Relaxed surfaces of ScCu3S4 (I-42m)

Miller indices refer to the conventional cell with roughly a = 5.3 Å, c = 10.7 Å. A slab's termination, or an adsorbate's site, needn't be the most stable one. Unless it was free, the lattice is the bulk crystal's, which may come from another functional.

A (102) slab (18 Cu, 24 S and 6 Sc atoms), relaxed in r2SCAN:
48
Lattice="5.3376 0 0 0 15.1815 0 0 0 24.6139" pbc="T T F"
S 1.694 7.721 7.413
S 1.233 15.158 7.354
S 1.542 3.702 7.556
S 1.528 11.613 7.713
Cu 2.271 5.687 7.974
Cu 2.363 9.681 8.089
Cu 2.417 13.549 8.226
Cu 4.824 15.172 8.695
Sc 1.742 1.732 9.041
Cu 0.091 4.005 9.236
Sc 0.072 7.711 9.268
S 3.982 5.684 9.409
Cu 0.169 11.395 9.428
S 4.244 1.976 9.512
S 4.144 13.24 9.515
S 3.989 9.718 9.578
S 1.588 3.763 11.12
S 1.583 0.221 11.205
Cu 2.691 5.756 11.3
S 1.405 7.666 11.342
Cu 3.082 1.964 11.528
Cu 2.708 9.563 11.478
S 1.259 11.328 11.451
Sc 2.748 13.305 11.569
Sc 0.079 4.005 13.045
Cu 0.413 0.165 13.086
Cu 0.039 7.748 13.136
S 3.928 5.982 13.163
S 4.074 9.645 13.272
Cu 0.022 11.555 13.314
S 4.251 1.908 13.409
S 4.257 13.548 13.494
S 1.321 7.593 15.036
S 1.575 0.153 15.102
S 1.475 4.071 15.099
Cu 2.838 5.916 15.186
S 1.313 11.627 15.205
Sc 2.741 9.6 15.346
Cu 2.76 13.306 15.378
Sc 4.411 0.397 15.573
Cu 2.155 2.139 15.919
Cu 5.086 3.762 16.388
Cu 5.032 7.629 16.525
Cu 4.94 11.624 16.64
S 4.197 5.697 16.901
S 4.211 13.609 17.058
S 4.362 9.59 17.201
S 3.902 2.153 17.26

A (213) slab (18 Cu, 24 S and 6 Sc atoms, net moment 0.9 μB), relaxed in r2SCAN with the first 20 atoms held:
48
Lattice="6.5859 0 0 2.163 11.7377 0 0 0 27.1567" pbc="T T F"
Cu 5.553 0.19 11.253
S 1.092 3.932 11.428
Cu 2.26 2.011 11.75
S 4.577 5.87 11.947
Cu 5.553 3.831 12.247
S 7.678 7.802 12.485
Sc 2.26 5.652 12.745
S 4.442 9.459 13.129
Cu 5.553 7.472 13.242
S 7.678 11.214 13.417
Cu 2.26 9.293 13.739
S 2.414 1.414 13.936
Cu 5.553 11.113 14.237
S 5.515 3.346 14.474
Sc 6.683 1.196 14.734
S 2.279 5.003 15.118
Cu 3.39 3.016 15.231
S 5.515 6.758 15.407
Cu 6.683 4.837 15.728
S 2.414 8.695 15.925
S 6.978 2.753 7.933
S 3.565 0.238 8.14
S 3.455 4.557 8.625
Cu 1.656 1.187 8.726
Sc 4.699 2.486 8.785
Cu 1.266 4.474 9.208
S 6.63 6.311 9.159
S 3.316 8.21 9.445
S 6.633 10.731 9.597
Cu 4.495 6.277 9.693
Cu 1.398 7.552 10.28
S 1.129 0.343 10.722
Sc 4.478 9.924 10.7
S 4.445 2.188 11.209
Cu 3.369 6.79 16.28
S 5.581 10.62 16.453
Cu 3.414 10.495 16.647
Sc 6.706 8.47 16.815
Cu 4.574 0.597 17.126
Sc 4.438 4.561 17.065
S 0.168 0.58 17.176
S 3.406 2.38 17.52
Cu 1.241 2.45 17.596
S 6.702 4.261 18.012
S 3.148 6.079 18.502
Cu 7.452 6.213 18.693
Cu 4.953 7.13 18.919
S 6.757 8.222 19.237

A (110) slab (9 Cu, 12 S and 3 Sc atoms, net moment 1.6 μB), relaxed in r2SCAN with the first 8 atoms held:
24
Lattice="6.5859 0 0 -2.26 6.186 0 0 0 24.4542" pbc="T T F"
Cu 0 0 11.224
S -0.154 2.266 11.224
Sc 2.163 3.093 11.224
S 2.144 5.553 11.224
S -1.092 5.369 12.993
Cu 3.293 0 13.111
Cu -1.13 3.093 13.111
S 3.331 2.276 13.23
S -0.051 2.485 7.44
S 1.974 5.381 7.44
Cu 1.903 3.275 8.05
Sc 5.626 0.671 8.747
S 3.419 2.214 9.256
Cu -0.998 3.318 9.319
Cu 0.867 5.985 9.319
S -1.245 5.476 9.373
S 0.102 2.435 14.93
S 2.074 5.254 14.93
Sc -2.204 6.147 15.078
Cu 2.338 2.971 15.167
Cu 3.046 0.09 16.382
Cu 5.287 3.294 16.382
S 3.528 2.138 16.839
S -1.079 5.36 17.094
